Relaxed structures from a DFT study of interstitial Na at the quadruple Shockley stacking fault (4,4) on (0001) in SiC (P63mc); 4H polytype

They can include metastable forms, forms that only their symmetry keeps from distorting, and reference structures, such as a clean host or a free molecule. Many lattices were held, and may come from another functional. Learned potentials proposed many of the starting structures, and made any amorphous part.

A periodic cell with the fault and a point defect at one site (144 C, 1 Na and 144 Si atoms, charge +1), relaxed in r2SCAN:
289
Lattice="9.2277 -5.3276 0 0 10.6552 0 0 0 30.1986" pbc="T T T"
Si 4.615 -2.664 0.004
Si 7.69 -2.664 0.003
Si 0.001 0 0.004
Si 3.077 0 0.004
Si 6.152 0 0.003
Si 1.539 2.664 0.004
Si 4.615 2.664 0.004
Si 7.69 2.664 0.004
Si 0.001 5.328 0.003
Si 3.077 5.328 0.003
Si 6.152 5.328 0.003
Si 1.539 7.991 0.004
C 4.614 -2.664 1.895
C 7.69 -2.664 1.895
C 0 0 1.895
C 3.076 0 1.895
C 6.152 0 1.895
C 1.538 2.664 1.895
C 4.614 2.664 1.895
C 7.69 2.664 1.895
C 0 5.328 1.894
C 3.076 5.328 1.895
C 6.152 5.328 1.894
C 1.538 7.991 1.895
Si 6.152 -3.552 2.513
Si 1.538 -0.888 2.514
Si 4.614 -0.888 2.514
Si 7.69 -0.888 2.513
Si 0 1.776 2.513
Si 3.076 1.776 2.514
Si 6.152 1.776 2.514
Si 1.538 4.44 2.513
Si 4.614 4.44 2.513
Si 7.69 4.44 2.513
Si 0 7.103 2.513
Si 3.076 7.104 2.514
C 6.153 -3.552 4.401
C 1.537 -0.888 4.402
C 4.614 -0.888 4.402
C 7.691 -0.888 4.401
C 0 1.776 4.401
C 3.076 1.776 4.402
C 6.152 1.776 4.401
C 1.538 4.441 4.401
C 4.614 4.44 4.401
C 7.689 4.439 4.401
C -0.001 7.103 4.401
C 3.076 7.103 4.401
Si 7.69 -4.44 5.025
Si 3.076 -1.776 5.025
Si 6.154 -1.777 5.024
Si 1.538 0.888 5.025
Si 4.614 0.888 5.025
Si 7.689 0.887 5.025
Si 0.001 3.552 5.025
Si 3.076 3.554 5.024
Si 6.151 3.552 5.025
Si 9.226 3.551 5.024
Si 1.538 6.216 5.026
Si 4.614 6.216 5.025
C 3.076 -1.776 6.92
C 6.156 -1.778 6.918
C 1.537 0.888 6.921
C 4.614 0.888 6.921
C 7.688 0.886 6.921
C 9.223 3.549 6.918
C 0.002 3.551 6.921
C 3.076 3.556 6.918
C 6.149 3.551 6.921
C 1.537 6.217 6.921
C 4.615 6.217 6.921
C 7.691 6.213 6.921
Si 6.155 -3.553 7.536
Si 4.619 -0.891 7.529
Si 7.693 -0.891 7.536
Si 0 1.776 7.537
Si 3.076 1.781 7.529
Si 6.152 1.776 7.537
Si 9.224 1.774 7.536
Si 1.538 4.443 7.536
Si 4.613 4.443 7.536
Si 7.687 4.437 7.536
Si 3.076 7.103 7.537
Si 1.533 9.764 7.529
C 6.158 -3.555 9.429
C 4.622 -0.893 9.419
C 7.696 -0.892 9.429
C 0 1.776 9.433
C 3.076 1.786 9.419
C 6.151 1.775 9.433
C 9.221 1.772 9.429
C 1.538 4.447 9.429
C 4.613 4.447 9.429
C 7.683 4.435 9.429
C 3.076 7.103 9.433
C 1.529 9.762 9.419
Si 3.075 0 9.998
Si 6.162 -0.005 10.037
Si 1.536 2.675 10.037
Si 4.615 2.675 10.037
Si 9.217 5.323 10.037
Si 1.528 7.984 10.037
Si 4.623 7.984 10.037
Si 7.691 -2.665 10.056
Si 7.688 2.663 10.056
Si 0 5.327 10.055
Si 3.076 5.329 10.056
Si 6.152 5.327 10.055
C 3.076 0 11.852
C 6.187 -0.006 11.934
C 1.525 2.698 11.934
C 4.626 2.698 11.934
C 9.192 5.321 11.934
C 1.514 7.963 11.934
C 4.637 7.963 11.934
C 7.688 -2.663 11.955
C 7.691 2.664 11.955
C 0 5.327 11.952
C 3.076 5.326 11.955
C 6.152 5.327 11.952
Si 1.438 0.945 12.497
Si 4.714 0.946 12.497
Si 3.076 8.764 12.497
Si 6.156 -1.779 12.582
Si 9.214 -1.762 12.585
Si 7.709 0.892 12.585
Si 9.223 3.549 12.582
Si 3.076 3.556 12.582
Si 6.165 3.566 12.585
Si 1.532 6.196 12.585
Si 4.619 6.196 12.585
Si 7.671 6.22 12.585
Na 3.076 0 13.84
C 6.184 -1.794 14.478
C 9.224 -1.766 14.477
C 1.457 0.934 14.512
C 4.695 0.934 14.512
C 7.701 0.886 14.477
C 9.196 3.533 14.478
C 3.076 3.588 14.478
C 6.156 3.561 14.477
C 1.532 6.207 14.477
C 4.621 6.207 14.477
C 7.679 6.213 14.477
C 3.076 8.786 14.512
Si 9.181 -3.525 15.134
Si 7.703 -0.882 15.12
Si 6.199 1.802 15.135
Si 1.526 4.448 15.121
Si 4.626 4.448 15.121
Si 7.677 4.446 15.12
Si 3.076 7.05 15.135
Si -0.001 7.089 15.121
Si 6.153 7.089 15.121
Si 4.71 -0.944 15.199
Si 3.076 1.887 15.199
Si 1.442 9.711 15.199
C 9.217 -3.545 17.02
C 4.626 -0.895 17.048
C 7.691 -0.886 17.012
C 3.077 1.789 17.048
C 6.164 1.782 17.02
C 1.537 4.439 17.012
C 4.616 4.439 17.012
C 7.69 4.441 17.012
C 0.002 7.102 17.012
C 3.077 7.09 17.02
C 6.151 7.102 17.012
C 1.527 9.76 17.049
Si 6.167 -1.785 17.664
Si 9.227 -1.772 17.65
Si 1.526 0.895 17.655
Si 4.627 0.895 17.655
Si 7.695 0.887 17.651
Si 9.214 3.543 17.664
Si 3.077 3.569 17.664
Si 6.154 3.555 17.65
Si 1.537 6.212 17.65
Si 4.617 6.212 17.65
Si 7.686 6.215 17.65
Si 3.077 8.865 17.655
C 6.158 -1.779 19.536
C 1.537 0.889 19.53
C 4.617 0.889 19.529
C 7.692 0.887 19.529
C 9.224 3.549 19.536
C 0.001 3.553 19.529
C 3.077 3.558 19.536
C 6.153 3.553 19.529
C 1.537 6.215 19.529
C 4.616 6.215 19.529
C 7.69 6.214 19.529
C 3.077 8.877 19.53
Si 4.617 -2.666 20.162
Si 7.694 -2.666 20.164
Si 3.077 0 20.158
Si 6.155 -0.001 20.162
Si 1.538 2.666 20.162
Si 4.616 2.666 20.162
Si 7.687 2.662 20.164
Si 0.001 5.327 20.162
Si 3.077 5.332 20.164
Si 6.153 5.328 20.162
Si 9.226 5.327 20.162
Si 1.537 7.989 20.162
C 4.615 -2.664 22.04
C 7.692 -2.665 22.041
C 0.001 0 22.04
C 3.077 0 22.037
C 6.153 0 22.04
C 1.539 2.664 22.04
C 4.615 2.664 22.04
C 7.689 2.663 22.041
C 0.001 5.328 22.04
C 3.077 5.329 22.041
C 6.153 5.328 22.04
C 1.539 7.991 22.04
Si 6.153 -3.552 22.669
Si 1.539 -0.888 22.668
Si 4.615 -0.888 22.668
Si 7.691 -0.888 22.669
Si 0.002 1.776 22.67
Si 3.077 1.776 22.668
Si 6.152 1.775 22.67
Si 1.539 4.44 22.669
Si 4.615 4.44 22.669
Si 7.69 4.439 22.669
Si 0.001 7.103 22.669
Si 3.077 7.104 22.67
C 6.153 -3.552 24.549
C 1.539 -0.888 24.548
C 4.615 -0.888 24.548
C 7.691 -0.888 24.549
C 0.001 1.776 24.549
C 3.077 1.776 24.548
C 6.152 1.776 24.549
C 1.539 4.44 24.549
C 4.615 4.44 24.549
C 7.691 4.44 24.549
C 0.001 7.104 24.549
C 3.077 7.104 24.549
Si 7.691 -4.44 25.181
Si 3.077 -1.776 25.18
Si 6.153 -1.776 25.18
Si 1.539 0.888 25.18
Si 4.615 0.888 25.18
Si 7.691 0.888 25.181
Si 0.001 3.552 25.18
Si 3.077 3.552 25.18
Si 6.153 3.552 25.181
Si 1.539 6.216 25.181
Si 4.615 6.216 25.181
Si 0.001 8.879 25.18
C 7.691 -4.44 27.068
C 3.077 -1.776 27.068
C 6.152 -1.776 27.068
C 1.539 0.888 27.068
C 4.615 0.888 27.068
C 7.691 0.888 27.068
C 0.001 3.552 27.068
C 3.077 3.552 27.068
C 6.153 3.552 27.068
C 1.539 6.216 27.068
C 4.615 6.216 27.068
C 0.001 8.88 27.068
Si 6.153 -3.552 27.691
Si 1.539 -0.888 27.691
Si 4.615 -0.888 27.691
Si 7.69 -0.888 27.691
Si 0.001 1.776 27.691
Si 3.077 1.776 27.691
Si 6.153 1.776 27.691
Si 1.539 4.44 27.691
Si 4.615 4.44 27.691
Si 7.691 4.44 27.691
Si 0.001 7.104 27.691
Si 3.077 7.104 27.691
C 6.152 -3.552 29.574
C 1.539 -0.888 29.574
C 4.615 -0.888 29.574
C 7.69 -0.888 29.574
C 0.001 1.776 29.574
C 3.077 1.776 29.574
C 6.152 1.776 29.574
C 1.539 4.44 29.574
C 4.615 4.44 29.574
C 7.69 4.44 29.574
C 0.001 7.104 29.574
C 3.077 7.104 29.574

A periodic cell with the fault and a point defect at one site (144 C, 1 Na and 144 Si atoms, charge +1), relaxed in r2SCAN:
289
Lattice="9.2277 -5.3276 0 0 10.6552 0 0 0 30.1986" pbc="T T T"
Si 4.615 -2.665 0.017
Si 7.691 -2.665 0.017
Si 0.001 -0.001 0.016
Si 3.077 -0.001 0.016
Si 6.153 -0.001 0.017
Si 1.539 2.663 0.016
Si 4.615 2.663 0.016
Si 7.691 2.663 0.017
Si 0.001 5.326 0.017
Si 3.077 5.327 0.017
Si 6.152 5.326 0.017
Si 1.539 7.99 0.017
C 4.615 -2.665 1.904
C 7.691 -2.665 1.904
C 0.001 -0.001 1.904
C 3.077 -0.001 1.903
C 6.153 -0.001 1.904
C 1.539 2.663 1.903
C 4.615 2.663 1.903
C 7.69 2.663 1.904
C 0.001 5.327 1.904
C 3.077 5.327 1.904
C 6.152 5.327 1.904
C 1.539 7.991 1.904
Si 6.152 -3.553 2.527
Si 1.539 -0.889 2.527
Si 4.615 -0.889 2.527
Si 7.691 -0.889 2.527
Si 0.001 1.775 2.527
Si 3.077 1.775 2.526
Si 6.152 1.775 2.527
Si 1.539 4.439 2.527
Si 4.614 4.439 2.527
Si 7.69 4.439 2.527
Si 0.001 7.103 2.527
Si 3.077 7.103 2.527
C 6.152 -3.552 4.41
C 1.538 -0.888 4.41
C 4.614 -0.888 4.41
C 7.69 -0.889 4.41
C 0.001 1.775 4.41
C 3.076 1.775 4.41
C 6.152 1.775 4.41
C 1.538 4.439 4.41
C 4.614 4.439 4.41
C 7.69 4.439 4.41
C 0.001 7.103 4.41
C 3.076 7.103 4.41
Si 7.69 -4.44 5.038
Si 3.076 -1.776 5.038
Si 6.152 -1.776 5.038
Si 1.539 0.887 5.038
Si 4.614 0.887 5.038
Si 7.69 0.887 5.038
Si 0.001 3.551 5.038
Si 3.076 3.551 5.038
Si 6.152 3.551 5.038
Si 1.538 6.215 5.038
Si 4.614 6.215 5.038
Si 0.001 8.879 5.038
C 7.69 -4.44 6.93
C 3.077 -1.776 6.929
C 6.153 -1.776 6.93
C 1.539 0.888 6.929
C 4.615 0.888 6.929
C 7.69 0.888 6.93
C 0.001 3.551 6.929
C 3.077 3.551 6.929
C 6.152 3.551 6.929
C 1.539 6.215 6.93
C 4.614 6.215 6.93
C 0.001 8.879 6.929
Si 6.152 -3.552 7.549
Si 1.539 -0.888 7.548
Si 4.615 -0.888 7.548
Si 7.691 -0.888 7.548
Si 0.001 1.775 7.548
Si 3.077 1.776 7.548
Si 6.152 1.776 7.548
Si 1.539 4.439 7.548
Si 4.614 4.439 7.548
Si 7.69 4.439 7.548
Si 0.001 7.103 7.549
Si 3.076 7.104 7.548
C 6.152 -3.552 9.437
C 1.538 -0.888 9.437
C 4.615 -0.888 9.437
C 7.692 -0.889 9.436
C 0.001 1.775 9.437
C 3.077 1.776 9.437
C 6.153 1.775 9.437
C 1.539 4.44 9.437
C 4.614 4.44 9.437
C 7.689 4.439 9.436
C 0.001 7.103 9.437
C 3.077 7.105 9.436
Si 4.615 -2.663 10.056
Si 7.691 -2.665 10.056
Si 3.077 0 10.056
Si 6.154 -0.001 10.055
Si 1.538 2.664 10.056
Si 4.615 2.664 10.056
Si 7.69 2.663 10.056
Si 0.001 5.328 10.056
Si 3.076 5.329 10.055
Si 6.152 5.328 10.056
Si 1.538 7.992 10.056
Si -0.001 10.654 10.055
C 4.615 -2.663 11.947
C 7.691 -2.666 11.948
C 3.077 -0.001 11.947
C 6.156 -0.002 11.945
C 1.538 2.664 11.947
C 4.615 2.664 11.947
C 7.69 2.662 11.947
C 0.003 5.327 11.948
C 3.077 5.332 11.945
C 6.151 5.327 11.948
C 9.225 5.325 11.945
C 1.538 7.993 11.947
Si 3.077 -1.777 12.564
Si 6.155 -1.778 12.565
Si 1.534 0.885 12.558
Si 4.62 0.885 12.558
Si 7.693 0.886 12.565
Si 0 3.552 12.564
Si 3.077 3.557 12.558
Si 6.154 3.552 12.564
Si 9.226 3.55 12.565
Si 1.539 6.218 12.565
Si 4.614 6.218 12.565
Si 7.688 6.213 12.565
C 1.53 0.882 14.449
C 4.624 0.882 14.449
C 3.077 3.561 14.449
C 6.157 -1.779 14.458
C 9.226 -1.775 14.457
C 7.695 0.885 14.458
C 9.224 3.548 14.458
C 6.155 3.553 14.457
C 1.539 6.22 14.458
C 4.615 6.22 14.458
C 7.686 6.212 14.458
C 3.077 8.876 14.457
Si 3.077 1.775 15.031
Si 6.152 -3.552 15.088
Si 9.217 -3.55 15.07
Si 4.618 -0.899 15.07
Si 7.69 -0.888 15.088
Si 6.164 1.778 15.07
Si 1.531 4.447 15.07
Si 4.622 4.447 15.07
Si 7.691 4.439 15.089
Si 0.001 7.103 15.088
Si 3.077 7.102 15.089
Si 1.535 9.756 15.07
C 3.076 1.775 16.889
C 6.152 -3.553 16.989
C 9.192 -3.547 16.971
C 4.628 -0.923 16.971
C 7.692 -0.89 16.991
C 6.188 1.781 16.971
C 7.688 4.438 16.992
C 1.516 4.467 16.971
C 4.637 4.467 16.971
C 0 7.102 16.989
C 3.076 7.104 16.992
C 1.525 9.732 16.971
Si 1.438 0.829 17.531
Si 4.713 0.83 17.532
Si 3.076 3.665 17.532
Si 6.167 -1.791 17.621
Si 9.224 -1.775 17.616
Si 7.709 0.882 17.62
Si 9.214 3.536 17.621
Si 6.156 3.553 17.617
Si 1.533 6.234 17.621
Si 4.619 6.234 17.621
Si 7.671 6.209 17.621
Si 3.076 8.874 17.617
Na 3.073 1.773 18.875
C 6.157 -1.787 19.512
C 9.196 -1.759 19.512
C 1.457 0.84 19.549
C 4.693 0.841 19.548
C 7.7 0.888 19.512
C 9.224 3.54 19.512
C 3.076 3.641 19.548
C 6.184 3.569 19.513
C 1.532 6.222 19.512
C 4.62 6.223 19.512
C 7.68 6.215 19.512
C 3.076 8.841 19.513
Si 7.677 -2.672 20.151
Si 3.076 -0.114 20.23
Si 6.198 -0.028 20.167
Si 1.441 2.718 20.23
Si 4.71 2.718 20.229
Si 7.703 2.655 20.151
Si 0 5.341 20.151
Si 6.152 5.341 20.151
Si 9.181 5.299 20.168
Si 3.076 5.379 20.167
Si 1.526 7.982 20.151
Si 4.627 7.982 20.151
C 4.617 -2.664 22.036
C 7.69 -2.667 22.036
C 6.164 -0.008 22.049
C 7.691 2.66 22.036
C 0.002 5.328 22.036
C 3.077 5.339 22.049
C 6.151 5.328 22.036
C 9.217 5.32 22.049
C 1.537 7.991 22.036
C 3.077 -0.016 22.075
C 1.526 2.67 22.075
C 4.627 2.67 22.074
Si 6.153 -3.553 22.672
Si 9.214 -3.561 22.687
Si 4.628 -0.898 22.687
Si 7.698 -0.894 22.678
Si 3.077 1.775 22.679
Si 6.167 1.767 22.687
Si 7.683 4.434 22.678
Si 1.538 4.455 22.687
Si 4.615 4.454 22.687
Si 0.001 7.102 22.672
Si 3.077 7.111 22.678
Si 1.525 9.757 22.687
C 6.153 -3.553 24.552
C 9.225 -3.556 24.56
C 4.619 -0.891 24.56
C 7.695 -0.892 24.556
C 3.077 1.774 24.554
C 6.157 1.772 24.56
C 1.539 4.443 24.56
C 4.615 4.443 24.56
C 7.686 4.436 24.556
C 0.001 7.102 24.552
C 3.077 7.107 24.556
C 1.535 9.764 24.56
Si 3.077 -1.776 25.194
Si 6.157 -1.779 25.193
Si 1.537 0.885 25.192
Si 4.617 0.885 25.192
Si 7.694 0.884 25.193
Si 0.002 3.55 25.194
Si 6.152 3.55 25.194
Si 9.225 3.548 25.193
Si 3.077 3.552 25.192
Si 1.54 6.218 25.193
Si 4.615 6.218 25.193
Si 7.687 6.212 25.193
C 3.077 -1.776 27.077
C 6.154 -1.778 27.077
C 1.539 0.886 27.075
C 4.615 0.887 27.075
C 7.692 0.885 27.077
C 0.002 3.55 27.077
C 6.152 3.55 27.077
C 3.077 3.55 27.075
C 1.539 6.216 27.077
C 4.615 6.216 27.077
C 7.69 6.213 27.077
C 0 8.877 27.077
Si 6.153 -3.553 27.705
Si 4.616 -0.889 27.703
Si 7.692 -0.89 27.705
Si 0.001 1.774 27.703
Si 3.077 1.774 27.703
Si 6.153 1.774 27.703
Si 1.539 4.439 27.703
Si 4.615 4.439 27.703
Si 7.69 4.438 27.705
Si 0.001 7.102 27.705
Si 3.077 7.103 27.704
Si 1.538 9.766 27.703
C 6.153 -3.553 29.584
C 1.538 -0.889 29.583
C 4.615 -0.889 29.583
C 7.691 -0.889 29.583
C 0.001 1.774 29.583
C 3.077 1.775 29.582
C 6.153 1.774 29.583
C 1.539 4.439 29.583
C 4.614 4.439 29.583
C 7.69 4.438 29.583
C 0.001 7.102 29.584
C 3.077 7.103 29.583

A periodic cell with the fault and a point defect at one site (144 C, 1 Na and 144 Si atoms, charge +1), relaxed in r2SCAN:
289
Lattice="9.2277 -5.3276 0 0 10.6552 0 0 0 30.1986" pbc="T T T"
Si 3.076 0 -0.003
Si 1.538 2.664 -0.003
Si 4.614 2.664 -0.003
C 4.614 -2.664 1.889
C 7.689 -2.663 1.889
C 0 0.001 1.891
C 3.076 0 1.891
C 6.152 0.001 1.891
C 1.538 2.665 1.891
C 4.614 2.665 1.891
C 7.69 2.665 1.889
C 0 5.329 1.889
C 3.076 5.328 1.891
C 6.153 5.328 1.889
C 1.538 7.991 1.889
Si 6.152 -3.551 2.507
Si 9.227 -3.551 2.507
Si 1.538 -0.889 2.507
Si 4.614 -0.889 2.507
Si 7.69 -0.887 2.507
Si 3.076 1.776 2.508
Si 6.153 1.777 2.507
Si 1.537 4.441 2.507
Si 4.615 4.441 2.507
Si 7.69 4.44 2.507
Si 0 7.104 2.506
Si 3.076 7.104 2.507
C 6.152 -3.551 4.396
C 9.225 -3.55 4.397
C 4.615 -0.89 4.397
C 7.691 -0.887 4.397
C 3.076 1.777 4.399
C 6.155 1.777 4.397
C 1.536 4.443 4.396
C 4.616 4.443 4.397
C 7.689 4.44 4.397
C 0 7.104 4.396
C 3.076 7.105 4.397
C 1.537 9.765 4.396
Si 3.076 -1.776 5.02
Si 6.155 -1.777 5.02
Si 1.533 0.886 5.013
Si 4.619 0.886 5.013
Si 7.693 0.887 5.02
Si 0 3.553 5.02
Si 3.076 3.558 5.013
Si 6.153 3.553 5.021
Si 9.225 3.551 5.02
Si 1.538 6.22 5.02
Si 4.614 6.22 5.02
Si 7.687 6.215 5.02
C 3.076 -1.775 6.921
C 6.159 -1.778 6.917
C 1.529 0.883 6.908
C 4.623 0.883 6.908
C 7.696 0.885 6.917
C 9.221 3.549 6.917
C 0 3.552 6.921
C 3.076 3.563 6.908
C 6.152 3.552 6.921
C 1.539 6.224 6.917
C 4.614 6.224 6.918
C 7.683 6.212 6.917
Si 6.152 -3.551 7.541
Si 9.217 -3.556 7.523
Si 4.623 -0.894 7.523
Si 7.691 -0.888 7.542
Si 3.076 1.776 7.482
Si 6.162 1.772 7.523
Si 7.688 4.44 7.542
Si 1.536 4.452 7.523
Si 4.615 4.452 7.524
Si 0 7.104 7.541
Si 3.076 7.106 7.542
Si 1.529 9.761 7.523
C 3.075 1.776 9.337
C 6.152 -3.551 9.438
C 9.191 -3.558 9.419
C 4.637 -0.916 9.419
C 7.688 -0.887 9.44
C 6.187 1.77 9.42
C 7.691 4.441 9.44
C 1.525 4.474 9.42
C 4.626 4.474 9.42
C -0.001 7.104 9.437
C 3.076 7.102 9.44
C 1.514 9.739 9.419
Si 3.076 -0.116 9.983
Si 1.437 2.722 9.983
Si 4.712 2.721 9.984
Si 7.67 -2.659 10.071
Si 6.156 -0.002 10.068
Si 9.213 0.014 10.071
Si 7.708 2.669 10.071
Si 3.075 5.333 10.068
Si 6.165 5.342 10.071
Si 9.223 5.325 10.068
Si 1.532 7.973 10.071
Si 4.619 7.973 10.071
Na 3.072 1.774 11.325
C 7.679 -2.665 11.963
C 3.075 -0.093 12.001
C 6.183 -0.018 11.965
C 9.223 0.01 11.963
C 1.457 2.71 12.001
C 4.691 2.709 12
C 7.699 2.662 11.963
C 6.155 5.337 11.963
C 9.195 5.309 11.964
C 3.075 5.364 11.965
C 1.531 7.983 11.964
C 4.619 7.983 11.964
Si 7.676 -4.433 12.601
Si 6.151 -1.791 12.601
Si 9.181 -1.749 12.618
Si 7.702 0.895 12.601
Si 9.226 3.537 12.601
Si 6.196 3.578 12.618
Si 1.525 6.223 12.602
Si 4.626 6.223 12.601
Si 3.075 8.826 12.618
Si 1.44 0.831 12.681
Si 4.709 0.832 12.68
Si 3.075 3.663 12.68
C 7.689 -4.438 14.486
C 6.15 -1.777 14.486
C 9.216 -1.769 14.499
C 1.525 0.881 14.525
C 4.626 0.881 14.524
C 7.69 0.89 14.486
C 3.075 3.566 14.524
C 6.162 3.558 14.499
C 1.535 6.215 14.487
C 4.615 6.215 14.486
C 0.001 8.878 14.486
C 3.075 8.866 14.499
Si 6.151 -3.552 15.128
Si 9.213 -3.544 15.142
Si 4.614 -0.904 15.142
Si 7.682 -0.883 15.134
Si 3.075 1.776 15.134
Si 6.166 1.784 15.142
Si 1.523 4.448 15.142
Si 4.627 4.448 15.142
Si 7.697 4.444 15.134
Si 0 7.104 15.128
Si 3.075 7.095 15.134
Si 1.537 9.751 15.142
C 6.151 -3.551 17.014
C 9.224 -3.548 17.022
C 4.612 -0.892 17.021
C 7.685 -0.885 17.018
C 3.076 1.776 17.014
C 6.155 1.779 17.021
C 1.533 4.441 17.021
C 4.618 4.442 17.021
C 7.694 4.443 17.018
C 0 7.104 17.014
C 3.075 7.098 17.018
C 1.539 9.763 17.021
Si 7.688 -4.438 17.649
Si 6.151 -1.777 17.649
Si 1.536 0.888 17.646
Si 4.615 0.888 17.646
Si 7.69 0.889 17.649
Si 3.076 3.554 17.646
Si 1.536 6.217 17.649
Si 4.615 6.217 17.649
Si 0 8.878 17.649
Si 9.223 -1.773 17.65
Si 6.156 3.555 17.65
Si 3.076 8.875 17.65
C 7.689 -4.439 19.526
C 6.152 -1.776 19.526
C 9.226 -1.775 19.527
C 1.538 0.888 19.524
C 4.614 0.888 19.524
C 7.69 0.889 19.527
C 3.076 3.552 19.524
C 6.153 3.553 19.527
C 1.537 6.216 19.527
C 4.614 6.216 19.527
C 0 8.879 19.526
C 3.076 8.878 19.527
Si 4.614 -2.664 20.157
Si 7.689 -2.663 20.157
Si 0 0 20.155
Si 3.076 0 20.154
Si 6.152 0 20.155
Si 1.537 2.664 20.154
Si 4.614 2.664 20.154
Si 7.69 2.664 20.157
Si 0 5.328 20.157
Si 3.076 5.328 20.155
Si 6.152 5.328 20.157
Si 1.538 7.992 20.157
C 4.614 -2.663 22.036
C 7.689 -2.663 22.036
C 0 0 22.035
C 3.076 0 22.034
C 6.151 0 22.035
C 1.538 2.664 22.034
C 4.614 2.664 22.034
C 7.69 2.664 22.036
C 0 5.328 22.036
C 3.076 5.328 22.035
C 6.152 5.328 22.036
C 1.538 7.992 22.036
Si 6.152 -3.551 22.663
Si 1.538 -0.887 22.662
Si 4.614 -0.887 22.662
Si 7.689 -0.887 22.662
Si 0 1.776 22.662
Si 3.076 1.776 22.661
Si 6.151 1.776 22.662
Si 1.538 4.44 22.662
Si 4.614 4.44 22.662
Si 7.69 4.44 22.662
Si 0 7.104 22.663
Si 3.076 7.104 22.662
C 6.151 -3.552 24.544
C 1.538 -0.888 24.544
C 4.613 -0.888 24.544
C 7.689 -0.888 24.544
C 0 1.776 24.544
C 3.076 1.776 24.543
C 6.151 1.776 24.544
C 1.538 4.44 24.544
C 4.613 4.44 24.544
C 7.689 4.44 24.544
C 0 7.104 24.544
C 3.076 7.104 24.544
Si 7.69 -4.439 25.174
Si 3.076 -1.776 25.173
Si 6.151 -1.776 25.174
Si 1.538 0.888 25.173
Si 4.613 0.888 25.173
Si 7.689 0.888 25.173
Si 0 3.552 25.173
Si 3.076 3.552 25.173
Si 6.151 3.552 25.173
Si 1.538 6.216 25.174
Si 4.614 6.216 25.174
Si 0 8.88 25.174
C 7.69 -4.439 27.063
C 3.076 -1.776 27.063
C 6.152 -1.776 27.063
C 1.538 0.888 27.063
C 4.614 0.888 27.063
C 7.689 0.888 27.063
C 0 3.552 27.063
C 3.076 3.552 27.063
C 6.152 3.552 27.063
C 1.538 6.216 27.063
C 4.614 6.216 27.063
C 0 8.88 27.063
Si 6.152 -3.552 27.683
Si 1.538 -0.888 27.684
Si 4.614 -0.888 27.684
Si 7.689 -0.888 27.684
Si 0 1.776 27.684
Si 3.076 1.776 27.684
Si 6.152 1.776 27.684
Si 1.538 4.44 27.684
Si 4.614 4.44 27.684
Si 7.69 4.44 27.684
Si 0 7.104 27.683
Si 3.076 7.104 27.684
C 6.152 -3.552 29.569
C 1.538 -0.888 29.569
C 4.614 -0.888 29.569
C 7.69 -0.888 29.569
C 0 1.776 29.569
C 3.076 1.776 29.57
C 6.152 1.776 29.569
C 1.538 4.44 29.57
C 4.614 4.44 29.57
C 7.69 4.44 29.569
C 0 7.104 29.569
C 3.076 7.104 29.569
Si 4.614 -2.664 30.195
Si 7.689 -2.663 30.195
Si 0 0 30.195
Si 6.152 0 30.195
Si 7.69 2.664 30.195
Si 0 5.328 30.195
Si 3.076 5.328 30.195
Si 6.152 5.328 30.195
Si 1.538 7.991 30.195
